Relaxed surfaces of C3LiTe2Y (P21/m)

Miller indices refer to the conventional cell with roughly a = 7.4 Å, b = 4.3 Å, c = 18.3 Å, beta = 98.7°. A slab's termination, or an adsorbate's site, needn't be the most stable one. Unless it was free, the lattice is the bulk crystal's, which may come from another functional.

A (001) slab (12 C, 4 Li, 8 Te and 4 Y atoms), relaxed in r2SCAN+rVV10 with the first 8 atoms held:
28
Lattice="4.2716 0 0 0 7.4 0 0 0 30.7721" pbc="T T F"
Te 1.068 2.94 12.344
Te 3.204 6.646 12.321
Li 1.068 0.45 14.038
Li 3.204 4.21 14.077
Te 3.204 1.72 15.771
Te 1.068 5.414 15.794
Y 1.068 2.929 17.579
Y 3.204 6.673 17.619
Li 3.204 6.595 7.744
Te 1.068 0.517 8.679
Te 3.204 4.131 8.704
Y 3.204 1.732 10.539
Y 1.068 5.385 10.499
Te 1.068 0.524 19.407
Te 3.204 4.154 19.416
Li 1.068 5.466 20.511
C 0.356 0.806 23.122
C 1.78 0.806 23.122
C 2.492 2.037 23.122
C 3.915 2.037 23.122
C 0.356 3.269 23.125
C 1.78 3.269 23.125
C 2.492 4.501 23.124
C 3.915 4.501 23.124
C 0.354 5.738 23.109
C 1.782 5.738 23.109
C 2.493 6.975 23.112
C 3.915 6.975 23.112

A (112) slab (48 C, 16 Li, 32 Te and 16 Y atoms), relaxed in r2SCAN+rVV10 with the first 42 atoms held:
112
Lattice="8.5444 0 0 1.8979 20.1153 0 0 0 28.5374" pbc="T T F"
Y 2.003 10.274 11.912
Y 6.313 10.301 11.949
Te 8.432 8.104 12.244
Te 4.155 8.126 12.251
Li 2.045 6.037 12.626
Li 6.265 6.015 12.582
C 1.542 16.08 12.601
C 4.389 16.096 12.608
C 5.818 16.071 12.6
C 8.665 16.087 12.607
Te 4.154 3.926 12.957
Te 8.421 3.948 12.964
Y 1.996 1.751 13.259
Y 6.306 1.777 13.296
Te 6.081 19.691 13.608
Te 10.287 19.72 13.58
C 6.532 15.539 13.713
C 7.954 15.55 13.716
C 2.251 15.553 13.714
C 3.676 15.558 13.718
Li 3.875 18.235 14.228
Li 4.196 12.319 14.309
C 1.539 15.016 14.825
C 4.395 14.996 14.819
C 5.82 15.001 14.823
C 8.662 15.004 14.822
Te 1.99 10.863 14.929
Te 6.329 10.834 14.958
Y 8.412 8.662 15.241
Y 4.177 8.688 15.278
Te 2.019 6.513 15.581
Te 6.297 6.491 15.574
Li 4.129 4.402 15.911
C 2.253 14.483 15.937
C 3.683 14.458 15.93
C 6.529 14.474 15.937
C 7.951 14.468 15.93
Li 8.453 4.424 15.956
Te 2.019 2.313 16.286
Te 6.286 2.335 16.293
Y 8.405 0.138 16.589
Y 4.17 0.164 16.625
Li 8.553 15.443 7.523
Te 2.052 13.778 7.589
Te 6.319 14.002 8.044
C 8.741 17.888 8.132
C 9.974 17.891 8.185
C 4.495 18.017 8.219
C 5.725 18.047 8.208
Y 4.149 12.004 8.658
Y 8.482 11.966 8.689
Te 2.06 9.755 8.894
Te 6.292 9.805 8.86
C 2.275 17.508 9.211
C 7.934 17.542 9.224
C 3.661 17.555 9.224
C 6.542 17.608 9.247
Te 2.012 5.577 9.411
Te 6.292 5.581 9.413
Li 4.167 7.604 9.414
Li 8.417 7.594 9.398
Y 4.151 3.572 10.024
Y 8.424 3.576 10.033
Te 1.997 1.372 10.169
Te 6.305 1.374 10.192
C 10.085 17.046 10.349
C 4.391 17.1 10.368
C 5.81 17.119 10.377
C 8.668 17.062 10.354
Li 6.353 13.96 10.767
Li 6.05 19.975 10.806
C 2.256 16.574 11.481
C 3.673 16.596 11.488
C 6.532 16.587 11.488
C 7.953 16.587 11.49
Te 4.135 12.517 11.605
Te 8.47 12.478 11.638
Te 3.936 18.037 16.932
Te 8.146 18.077 16.9
C 1.539 13.967 17.05
C 4.399 13.959 17.049
C 8.663 13.968 17.048
C 5.815 13.98 17.056
Li 2.021 10.579 17.731
Li 1.718 16.594 17.77
C 2.261 13.435 18.161
C 3.681 13.454 18.169
C 6.531 13.508 18.188
C 7.948 13.492 18.183
Te 8.413 9.065 18.346
Te 4.176 9.067 18.368
Y 2.023 6.867 18.514
Y 6.294 6.863 18.504
Li 2.007 2.835 19.123
Li 6.301 2.845 19.139
Te 4.162 4.862 19.126
Te 8.426 4.858 19.124
C 1.529 12.946 19.29
C 4.41 12.999 19.313
C 5.797 13.046 19.326
C 8.682 13.012 19.314
Te 4.114 0.684 19.643
Te 8.426 0.634 19.678
Y 8.134 18.588 19.848
Y 3.923 18.55 19.879
C 2.347 12.507 20.329
C 3.576 12.537 20.318
C 6.642 12.663 20.352
C 7.875 12.666 20.406
Te 1.752 16.552 20.494
Te 6.02 16.776 20.948
Li 8.062 15.112 21.014

A (10-1) slab (24 C, 8 Li, 16 Te and 8 Y atoms), relaxed in r2SCAN+rVV10 with the first 20 atoms held:
56
Lattice="4.2716 0 0 0 18.6934 0 0 0 29.1021" pbc="T T F"
Te 1.068 9.01 11.986
Li 1.068 0.516 12.403
Li 3.204 7.014 12.784
C 2.492 16.393 12.766
C 3.916 16.393 12.766
Te 1.068 5.052 13.522
C 0.357 16.076 13.954
C 1.779 16.076 13.954
Te 3.204 12.236 14.051
Y 3.204 2.97 14.286
Y 1.068 10.189 14.816
Te 1.068 0.923 15.051
C 2.493 15.777 15.148
C 3.915 15.777 15.148
Te 3.204 8.108 15.58
Li 1.068 6.145 16.318
C 0.356 15.46 16.336
C 1.78 15.46 16.336
Li 3.204 12.643 16.699
Te 3.204 4.15 17.116
Te 1.068 14.944 6.543
Y 1.068 12.165 7.84
C 2.512 15.845 7.974
C 3.896 15.845 7.974
Te 3.204 10.133 8.194
C 0.346 16.289 9.102
C 1.79 16.289 9.102
Li 1.068 7.769 9.429
Te 3.204 5.9 9.685
C 2.493 16.552 10.306
C 3.914 16.552 10.306
Te 1.068 13.114 10.6
Y 1.068 4.081 10.756
Y 3.204 10.995 11.222
Te 3.204 1.917 11.297
C 0.359 16.598 11.543
C 1.777 16.598 11.543
Li 3.204 14.272 12.046
Li 1.068 17.581 17.056
C 2.495 15.255 17.559
C 3.913 15.255 17.559
Te 1.068 11.243 17.805
Y 1.068 2.164 17.88
Y 3.204 9.078 18.346
Te 3.204 0.045 18.502
C 0.358 15.301 18.796
C 1.778 15.301 18.796
Te 1.068 7.259 19.418
Li 3.204 5.39 19.673
C 2.482 15.564 20
C 3.926 15.564 20
Te 1.068 3.026 20.908
C 0.376 16.008 21.128
C 1.76 16.008 21.128
Y 3.204 0.994 21.262
Te 3.204 16.909 22.559

A (111) slab (36 C, 12 Li, 24 Te and 12 Y atoms), relaxed in r2SCAN+rVV10 with the first 30 atoms held:
84
Lattice="8.5444 0 0 -0.2376 18.7997 0 0 0 26.0271" pbc="T T F"
Li 6.265 7.39 11.212
Li 2.045 7.42 11.252
Li 4.196 13.901 11.796
C 0.118 16.634 11.825
C 1.539 16.646 11.826
C 4.395 16.625 11.824
C 5.82 16.631 11.827
Te 4.154 5.4 11.951
Te 8.421 5.423 11.954
Y 1.996 3.313 12.634
Y 6.306 3.346 12.666
Te 1.99 12.578 12.664
Te 6.329 12.554 12.697
C 2.253 16.319 13.015
C 3.683 16.293 13.012
C 6.529 16.309 13.016
C 7.951 16.302 13.011
Te 8.389 1.258 13.33
Te 4.183 1.234 13.363
Y -0.132 10.466 13.361
Y 4.177 10.498 13.393
Te 2.019 8.412 14.076
Te 6.297 8.389 14.073
C 0.116 15.981 14.2
C 1.541 15.986 14.203
C 4.397 15.966 14.201
C 5.818 15.977 14.202
Li 1.74 18.711 14.231
Li 4.129 6.392 14.775
Li 8.453 6.422 14.815
Te 2.023 6.297 8.171
Te 6.283 6.322 8.204
Li 8.436 7.881 8.206
Li 6.457 14.805 8.167
C 6.608 17.322 8.297
C 7.841 17.338 8.343
C 3.589 17.502 8.345
Te -0.116 13.039 8.361
C 2.359 17.475 8.358
Te 4.179 13.564 9.02
Y 8.425 4.448 9.146
Y 4.154 4.482 9.141
C 0.14 17.15 9.425
C 1.527 17.199 9.431
C 5.799 17.18 9.431
C 4.407 17.253 9.443
Te 2.009 2.32 9.706
Te 6.298 2.33 9.72
Y 2.037 11.648 9.838
Y 6.294 11.594 9.879
Te 4.137 9.492 10.434
Te -0.081 9.455 10.477
Li 4.16 0.925 10.564
C 6.533 16.909 10.628
C 7.949 16.899 10.627
C 2.256 16.951 10.636
C 3.675 16.968 10.641
C 2.261 15.643 15.386
C 3.68 15.66 15.391
C 6.531 15.712 15.4
C 7.947 15.702 15.399
Te 6.255 4.357 15.55
Li 2.014 12.887 15.463
Te 2.036 4.32 15.593
Y 8.424 2.218 16.149
Y 4.136 2.164 16.189
Te -0.125 11.482 16.307
Te 4.164 11.492 16.321
C 0.137 15.432 16.596
C 1.529 15.359 16.584
C 4.409 15.413 16.596
C 5.796 15.461 16.602
Y 2.019 9.33 16.886
Y 6.293 9.364 16.881
Te 1.994 0.248 17.007
Te 6.29 0.773 17.666
C 2.347 15.109 17.682
C 3.577 15.136 17.669
C 6.639 15.273 17.684
C 7.873 15.29 17.731
Li 6.282 5.931 17.821
Te 8.435 7.49 17.823
Te 4.15 7.514 17.856
Li 8.023 17.806 17.86

A (111) slab (36 C, 12 Li, 24 Te and 12 Y atoms), relaxed in r2SCAN+rVV10 with the first 28 atoms held:
84
Lattice="8.5444 0 0 -0.2376 18.7997 0 0 0 25.4438" pbc="T T F"
Li 6.265 7.39 11.212
Li 2.045 7.42 11.252
Li 4.196 13.901 11.796
C 0.118 16.634 11.825
C 1.539 16.646 11.826
C 4.395 16.625 11.824
C 5.82 16.631 11.827
Te 4.154 5.4 11.951
Te 8.421 5.423 11.954
Y 1.996 3.313 12.634
Y 6.306 3.346 12.666
Te 1.99 12.578 12.664
Te 6.329 12.554 12.697
C 2.253 16.319 13.015
C 3.683 16.293 13.012
C 6.529 16.309 13.016
C 7.951 16.302 13.011
Te 8.389 1.258 13.33
Te 4.183 1.234 13.363
Y -0.132 10.466 13.361
Y 4.177 10.498 13.393
Te 2.019 8.412 14.076
Te 6.297 8.389 14.073
C 0.116 15.981 14.2
C 1.541 15.986 14.203
C 4.397 15.966 14.201
C 5.818 15.977 14.202
Li 1.74 18.711 14.231
Te 2.01 6.192 8.022
Te 6.295 6.237 8.085
Li 6.452 14.934 8.189
Li -0.099 7.828 8.269
Li 4.132 7.801 8.27
Te -0.122 13.131 8.323
C 6.605 17.357 8.296
C 7.843 17.372 8.345
C 3.589 17.528 8.348
C 2.357 17.5 8.359
Te 4.184 13.599 9
Y 4.154 4.376 9.188
Y 8.422 4.379 9.198
C 0.139 17.171 9.429
C 1.526 17.215 9.434
C 5.8 17.202 9.435
C 4.407 17.272 9.447
Te 2.001 2.29 9.689
Te 6.304 2.295 9.685
Y 1.999 11.752 9.826
Y 6.33 11.683 9.866
Te 4.135 9.551 10.338
Te -0.077 9.494 10.414
Li 4.161 0.879 10.582
C 6.533 16.919 10.631
C 7.949 16.909 10.629
C 2.255 16.958 10.638
C 3.675 16.976 10.643
C 2.261 15.65 15.388
C 3.68 15.666 15.392
C 6.531 15.713 15.4
C 7.947 15.705 15.399
Te 6.258 4.374 15.535
Li 4.115 6.388 15.497
Li 8.446 6.364 15.489
Li 2.011 12.952 15.479
Te 2.026 4.331 15.577
Y 4.169 2.205 16.2
Y 8.386 2.236 16.16
Te -0.139 11.535 16.257
Te 4.18 11.542 16.258
C 0.136 15.442 16.599
C 1.527 15.373 16.588
C 4.409 15.421 16.598
C 5.796 15.463 16.602
Y 2.017 9.394 16.896
Y 6.296 9.383 16.89
Te 2.002 0.291 16.996
Te 6.273 0.649 17.541
C 2.345 15.129 17.689
C 3.575 15.153 17.672
C 6.64 15.275 17.682
C 7.873 15.299 17.734
Li 8.085 17.817 17.888
Te 4.157 7.632 17.99
Te 8.427 7.615 17.975

A (110) slab (36 C, 12 Li, 24 Te and 12 Y atoms), relaxed in r2SCAN+rVV10 with the first 37 atoms held:
84
Lattice="8.5444 0 0 -2.3732 18.1551 0 0 0 28.3183" pbc="T T F"
Li 6.265 8.64 12.045
Li 2.045 8.677 12.078
C -2.015 17.741 12.063
C -0.593 17.732 12.059
C 2.253 17.75 12.06
C 3.683 17.723 12.062
Te 1.99 14.012 12.45
Te 6.329 13.995 12.487
Li 4.113 2.179 12.783
Te 4.154 6.834 13.159
Te -0.123 6.857 13.158
C 4.397 17.636 13.293
C 5.818 17.648 13.291
C 0.116 17.65 13.289
C 1.541 17.656 13.29
Y -0.132 12.078 13.548
Y 4.177 12.116 13.573
Y 1.996 4.922 14.239
Y 6.306 4.96 14.263
C -2.018 17.546 14.52
C 2.259 17.537 14.521
C 3.685 17.543 14.523
C -0.596 17.557 14.519
Te 2.019 10.204 14.652
Te 6.297 10.181 14.653
Li 2.06 14.86 15.028
Te -0.156 3.043 15.324
Te 4.183 3.026 15.361
Li 4.129 8.361 15.734
C 0.118 17.47 15.749
C 5.816 17.453 15.748
Li -0.091 8.398 15.767
C 1.547 17.444 15.751
C 4.394 17.461 15.752
Te -0.145 13.733 16.139
Te 4.194 13.716 16.176
Li 1.978 1.899 16.472
Te -0.099 13.831 8.203
Li -1.937 15.764 8.543
Te 4.221 14.319 8.59
Li -0.104 8.511 9.07
Li 4.125 8.487 9.07
Te 2.004 6.845 9.156
Te 6.288 6.902 9.202
Li 2.977 16.727 9.491
C -1.944 17.683 9.697
C -0.708 17.696 9.763
Y 6.33 12.606 9.915
Y 2.049 12.696 9.859
Y -0.135 5.293 10.647
Y 4.15 5.29 10.636
Te -0.058 10.546 10.84
Te 4.149 10.577 10.784
C 0.212 17.716 10.826
C 1.591 17.687 10.819
C 4.358 17.677 10.839
C 5.731 17.736 10.834
Te 1.992 3.36 11.55
Te 6.29 3.367 11.565
Te 6.262 6.567 16.846
Te 2.032 6.534 16.873
C -2.027 17.411 16.985
C -0.607 17.412 16.971
C 2.273 17.393 16.973
C 3.69 17.414 16.989
Y 2.014 11.745 17.205
Y 6.306 11.722 17.197
Y -0.152 4.609 17.873
Y 4.17 4.576 17.926
C 0.128 17.356 18.182
C 1.54 17.356 18.182
C 4.385 17.399 18.23
C 5.823 17.393 18.229
Te -0.109 10.048 18.408
Te 4.155 10.051 18.392
Te 2 2.915 19.13
C -0.535 17.362 19.401
C 2.203 17.367 19.402
Te 6.284 3.288 19.519
C -1.913 17.395 19.474
C 3.577 17.409 19.478
Li -0.22 1.676 20.209
C 4.5 17.463 20.538
C 5.735 17.475 20.576

A (110) slab (60 C, 20 Li, 40 Te and 20 Y atoms), relaxed in r2SCAN+rVV10 with the first 37 atoms held:
140
Lattice="8.5444 0 0 -2.3732 18.1551 0 0 0 35.6962" pbc="T T F"
Li 4.129 8.361 15.734
C 0.118 17.47 15.749
C 5.816 17.453 15.748
Li -0.091 8.398 15.767
C 1.547 17.444 15.751
C 4.394 17.461 15.752
Te -0.145 13.733 16.139
Te 4.194 13.716 16.176
Li 1.978 1.899 16.472
Te 2.019 6.555 16.848
Te 6.286 6.578 16.847
C -2.02 17.371 16.978
C -0.595 17.377 16.979
C 2.261 17.357 16.982
C 3.683 17.368 16.98
Y 6.277 11.799 17.237
Y 2.042 11.837 17.262
Y -0.139 4.643 17.928
Y 4.17 4.681 17.952
C 0.124 17.258 18.21
C 1.549 17.264 18.212
C 4.391 17.267 18.209
C 5.813 17.278 18.208
Te -0.116 9.925 18.341
Te 4.161 9.902 18.342
Li -0.075 14.581 18.717
Te 6.253 2.764 19.013
Te 2.048 2.747 19.05
Li 1.994 8.082 19.423
C -2.018 17.191 19.438
C -0.588 17.165 19.44
C 2.258 17.182 19.441
C 3.68 17.174 19.437
Li 6.318 8.119 19.456
Te 6.264 13.454 19.828
Te 2.058 13.437 19.865
Li -0.158 1.62 20.161
Te -0.053 13.957 8.182
Li -1.931 15.846 8.371
Te 4.246 14.416 8.523
Li -0.088 8.622 9.006
Li 4.16 8.599 9.004
Te 2.029 6.979 9.169
Te 6.314 7.007 9.191
Li 2.972 16.769 9.438
C -1.951 17.618 9.703
C -0.715 17.62 9.774
Y 2.086 12.835 9.853
Y 6.358 12.751 9.891
Y -0.103 5.386 10.637
Y 4.169 5.397 10.64
Te 4.182 10.695 10.707
Te -0.033 10.666 10.772
C 0.208 17.643 10.835
C 1.588 17.599 10.828
C 5.723 17.678 10.841
C 4.352 17.605 10.851
Te 2.024 3.428 11.481
Te 6.315 3.434 11.492
Li 6.32 8.733 11.845
Li 2.036 8.76 11.894
C 3.685 17.647 12.08
C -2.026 17.707 12.065
C -0.598 17.687 12.064
C 2.246 17.665 12.073
Li 4.172 2.015 12.533
Te 2.04 14.096 12.489
Te 6.346 14.077 12.5
Te -0.111 6.933 13.145
Te 4.163 6.934 13.153
C 1.533 17.647 13.302
C 4.399 17.625 13.306
C 5.817 17.649 13.298
C 0.11 17.65 13.295
Y -0.105 12.143 13.501
Y 4.208 12.187 13.531
Y 2.008 4.934 14.214
Y 6.308 4.946 14.219
C 2.257 17.541 14.529
C 3.684 17.545 14.53
C -2.018 17.557 14.525
C -0.6 17.569 14.526
Te 2.05 10.236 14.59
Te 6.311 10.212 14.588
Li 2.066 14.963 15.052
Te 4.173 3.044 15.27
Te -0.139 3.073 15.271
Te -0.129 6.252 20.548
Te 4.137 6.276 20.55
C 0.127 17.075 20.666
C 1.547 17.088 20.665
C 4.391 17.087 20.658
C 5.814 17.094 20.66
Y 4.139 11.542 20.981
Y -0.097 11.566 20.979
Y 2.016 4.405 21.688
Y 6.255 4.374 21.662
C -2.01 16.978 21.881
C -0.584 16.985 21.89
C 2.256 16.991 21.888
C 3.679 16.995 21.88
Te 2.016 9.591 22.016
Te 6.293 9.606 22.019
Li 6.283 14.291 22.488
Te -0.123 2.436 22.802
Te 4.107 2.477 22.788
C 0.129 16.929 23.117
C 1.543 16.924 23.113
C 4.393 16.925 23.099
C 5.822 16.902 23.102
Li -0.162 7.94 23.602
Li 4.16 7.931 23.617
Te -0.11 13.099 23.663
Te 4.137 13.094 23.656
Li 6.209 1.389 24.202
Te 1.969 6.008 24.294
Te 6.286 5.975 24.332
C -1.997 16.874 24.329
C 2.25 16.896 24.348
C 3.671 16.896 24.326
C -0.579 16.896 24.351
Y 2.014 11.084 24.599
Y 6.285 11.088 24.618
Y 4.093 4.07 25.329
Y -0.117 4.021 25.358
C 4.404 16.866 25.539
C 5.818 16.861 25.54
C 0.116 16.899 25.591
C 1.556 16.893 25.59
Te -0.117 9.512 25.967
Te 4.143 9.51 25.967
Te 6.252 2.471 26.724
C -2.065 16.889 26.762
C -0.692 16.924 26.835
C 2.364 16.915 26.831
C 3.741 16.892 26.761
Te 1.983 2.74 26.975
Li 4.031 1.201 27.759
C 0.233 16.988 27.895
C 1.469 17.009 27.936

A (10-2) slab (24 C, 8 Li, 16 Te and 8 Y atoms), relaxed in r2SCAN+rVV10 with the first 24 atoms held:
56
Lattice="4.2716 0 0 0 21.7525 0 0 0 26.5706" pbc="T T F"
Li 3.204 11.791 11.152
Te 1.068 5.81 11.664
Y 3.204 7.986 11.66
Te 1.068 10.197 11.669
C 0.356 14.57 11.738
C 1.78 14.57 11.738
Te 1.068 1.567 11.81
Li 3.204 3.663 11.76
Y 3.204 21.103 11.846
Te 1.068 18.918 11.894
C 2.491 13.88 12.762
C 3.916 13.88 12.762
C 0.356 13.214 13.809
C 1.78 13.214 13.809
Y 1.068 5.991 14.725
Te 3.204 8.176 14.676
Li 1.068 1.678 14.811
Te 3.204 3.775 14.761
C 2.492 12.525 14.833
C 3.916 12.525 14.833
Te 3.204 16.898 14.901
Y 1.068 19.109 14.911
Te 3.204 21.284 14.907
Li 1.068 15.304 15.418
C 0.449 17.513 7.948
C 1.687 17.513 7.948
Te 3.204 12.242 8.42
Te 3.204 3.691 8.497
Te 3.204 7.932 8.557
Y 1.068 10.184 8.671
Te 3.204 21.174 8.674
Li 1.068 5.766 8.779
C 2.51 16.774 8.802
C 3.897 16.774 8.802
Y 1.068 1.659 8.869
Li 1.068 19.489 9.154
C 0.359 16.003 9.754
C 1.776 16.003 9.754
C 2.495 15.277 10.74
C 3.912 15.277 10.74
C 0.359 11.818 15.831
C 1.776 11.818 15.831
C 2.495 11.091 16.816
C 3.912 11.091 16.816
Li 3.204 7.606 17.417
Y 3.204 3.683 17.702
C 0.374 10.321 17.769
C 1.761 10.321 17.769
Li 3.204 21.328 17.792
Te 1.068 5.921 17.896
Y 3.204 16.911 17.9
Te 1.068 19.162 18.014
Te 1.068 1.651 18.074
Te 1.068 14.853 18.151
C 2.585 9.581 18.622
C 3.822 9.581 18.622

A (10-3) slab (36 C, 12 Li, 24 Te and 12 Y atoms), relaxed in r2SCAN+rVV10 with the first 50 atoms held:
84
Lattice="4.2716 0 0 0 26.5785 0 0 0 32.681" pbc="T T F"
Y 1.068 8.059 11.908
Te 1.068 21.289 12.15
Te 3.204 10.196 12.367
Y 3.204 23.426 12.609
C 0.356 15.297 12.69
C 1.78 15.297 12.69
Te 1.068 25.591 13.088
Li 3.204 1.063 13.525
C 2.492 14.389 13.527
C 3.916 14.389 13.527
Te 1.068 3.174 13.928
Y 3.204 5.291 14.429
C 0.357 13.481 14.357
C 1.779 13.481 14.357
Te 3.204 18.627 14.607
Li 1.068 16.957 14.74
Li 3.204 9.11 14.817
Te 1.068 7.44 14.95
Y 1.068 20.776 15.128
C 2.493 12.586 15.201
C 3.915 12.586 15.201
Te 3.204 22.893 15.629
C 0.356 11.678 16.03
C 1.78 11.678 16.03
Li 1.068 25.004 16.033
Te 3.204 0.476 16.469
Y 1.068 2.641 16.948
C 2.491 10.769 16.867
C 3.916 10.769 16.867
Te 1.068 15.871 17.19
Te 3.204 4.777 17.408
Y 3.204 18.008 17.649
C 0.356 9.879 17.731
C 1.78 9.879 17.731
Te 1.068 20.173 18.128
C 2.492 8.971 18.567
C 3.916 8.971 18.567
Li 3.204 22.224 18.565
Te 1.068 24.334 18.969
C 0.357 8.063 19.397
C 1.779 8.063 19.397
Y 3.204 26.452 19.469
Te 3.204 13.209 19.647
Li 1.068 11.539 19.781
Li 3.204 3.692 19.857
Te 1.068 2.022 19.991
C 2.493 7.168 20.241
C 3.915 7.168 20.241
Y 1.068 15.358 20.169
Te 3.204 17.475 20.669
C 0.448 20.852 8.027
C 1.688 20.852 8.027
C 2.51 19.925 8.678
C 3.898 19.925 8.678
C 0.359 18.945 9.415
C 1.777 18.945 9.415
Te 3.204 24.232 9.533
Li 1.068 22.495 9.634
C 2.495 18 10.197
C 3.912 18 10.197
Te 3.204 1.841 10.338
Y 1.068 26.353 10.25
C 0.356 17.082 11.008
C 1.78 17.082 11.008
Li 1.068 3.736 11.111
Te 3.204 5.933 11.343
C 2.493 16.184 11.837
C 3.914 16.184 11.837
C 0.375 6.204 20.997
C 1.761 6.204 20.997
Li 1.068 19.404 21.303
Te 3.204 21.56 21.443
C 2.586 5.287 21.653
C 3.822 5.287 21.653
Y 1.068 23.743 21.976
Te 1.068 10.452 22.335
Te 3.204 25.836 22.491
Y 3.204 12.504 22.559
Te 1.068 14.664 23.206
Li 3.204 16.724 23.441
Te 1.068 18.737 24.254
Y 3.204 20.794 24.28
Li 3.204 24.569 24.851
Te 1.068 22.909 25.071

A (31-2) slab (60 C, 20 Li, 40 Te and 20 Y atoms), relaxed in r2SCAN+rVV10 with the first 56 atoms held:
140
Lattice="14.798 0 0 6.0294 18.2027 0 0 0 27.1764" pbc="T T F"
C 2.467 0.367 11.816
C 4.931 0.378 11.813
C 7.398 0.384 11.814
C 9.867 0.359 11.822
C 12.334 0.365 11.823
C 14.8 0.376 11.818
Te 14.098 14.882 11.938
Li 16.604 15.924 11.899
Te 6.737 14.875 12.006
Y 11.639 13.048 12.144
Y 19.06 13.092 12.177
Te 16.581 11.274 12.345
Te 9.185 11.252 12.353
Li 6.7 9.525 12.502
Li 14.129 9.57 12.55
Te 4.248 7.82 12.707
Te 11.644 7.842 12.699
Y 9.19 6.046 12.908
Y 16.567 6.003 12.875
Te 14.092 4.219 13.046
Te 6.731 4.212 13.114
C 2.465 0.526 13.229
C 4.932 0.533 13.23
C 7.402 0.507 13.238
C 9.869 0.514 13.239
C 12.332 0.525 13.236
C 14.797 0.516 13.234
Li 4.224 3.17 13.153
C 1.231 0.601 13.937
C 3.698 0.607 13.938
C 6.168 0.582 13.947
C 8.635 0.588 13.947
C 11.101 0.599 13.943
C 13.566 0.59 13.941
Li 12.905 16.147 14.023
Te 10.398 15.105 14.062
Te 17.836 15.098 14.13
Y 7.94 13.271 14.268
Y 15.36 13.315 14.301
Te 5.485 11.475 14.477
Te 12.881 11.497 14.47
Li 17.799 9.748 14.627
Li 10.43 9.792 14.674
Te 15.347 8.043 14.831
Te 7.945 8.065 14.823
Y 12.868 6.225 15
Y 5.491 6.269 15.033
Te 3.032 4.435 15.239
Te 10.392 4.442 15.171
Li 15.323 3.393 15.278
C 3.703 0.73 15.363
C 6.17 0.736 15.363
C 8.633 0.747 15.36
C 11.098 0.739 15.358
C 13.564 0.749 15.353
C 1.233 0.756 15.354
Te 6.56 13.965 7.46
Li 7.4 16.693 7.709
Te 16.405 10.902 7.929
Li 19.469 16.524 7.935
Y 4.15 12.46 8.182
Te 11.74 7.268 8.308
Li 14.186 8.795 8.371
Te 6.816 4.117 8.552
Y 9.252 5.701 8.901
C 9.917 0.058 9.033
C 18.389 17.855 9.026
C 7.4 0.097 9.076
C 6.033 17.689 9.08
C 8.476 17.702 9.074
C 10.922 17.969 9.108
Te 10.81 13.693 9.229
C 8.651 0.192 9.64
Te 12.446 11.441 9.647
C 6.154 0.044 9.652
C 11.13 0.01 9.691
C 9.702 18.041 9.742
Te 17.698 14.563 9.772
C 7.261 17.99 9.761
C 19.603 18.029 9.75
Y 15.336 12.718 10.082
Y 7.817 12.957 10.062
Li 10.526 8.95 10.332
Li 17.449 9.559 10.289
Te 5.512 10.944 10.256
Te 7.907 7.679 10.588
Te 15.308 7.724 10.617
Li 7.977 2.861 10.716
Y 5.498 5.623 10.782
Y 12.906 5.958 10.797
Te 10.526 4.032 10.948
Te 2.995 4.123 10.897
C 1.231 0.23 11.126
C 3.691 0.23 11.133
C 13.572 0.233 11.129
C 6.16 0.279 11.114
C 8.637 0.322 11.114
C 11.109 0.252 11.124
C 7.409 0.885 16.043
C 12.326 0.881 16.048
C 2.463 0.792 16.062
C 4.941 0.836 16.063
C 9.869 0.884 16.05
C 14.789 0.862 16.052
Te 6.603 15.285 16.228
Te 14.135 15.194 16.279
Y 19.021 13.359 16.379
Y 11.631 13.694 16.394
Li 9.152 16.456 16.461
Te 9.223 11.638 16.589
Te 16.62 11.593 16.56
Li 6.604 10.367 16.844
Te 11.618 8.373 16.92
Li 14.479 9.758 16.888
Y 9.312 6.36 17.115
Y 16.591 6.599 17.095
C 7.427 1.276 17.435
C 9.868 1.327 17.416
C 12.325 1.288 17.426
Te 14.229 4.754 17.404
C 2.449 0.922 17.536
C 4.946 1.071 17.525
C 14.769 1.105 17.486
Te 4.683 7.876 17.53
Te 6.32 5.624 17.947
C 3.7 1.018 18.101
C 1.183 1.056 18.144
C 6.208 1.348 18.069
C 8.654 1.615 18.103
C 11.097 1.628 18.097
C 13.538 1.462 18.151
Y 7.878 13.616 18.276
Te 10.314 15.2 18.624
Li 17.741 10.522 18.806
Te 5.389 12.049 18.869
Y 12.979 6.857 18.995
Li 12.458 2.793 19.241
Te 15.522 8.415 19.247
Li 9.73 2.624 19.467
Te 10.57 5.352 19.717
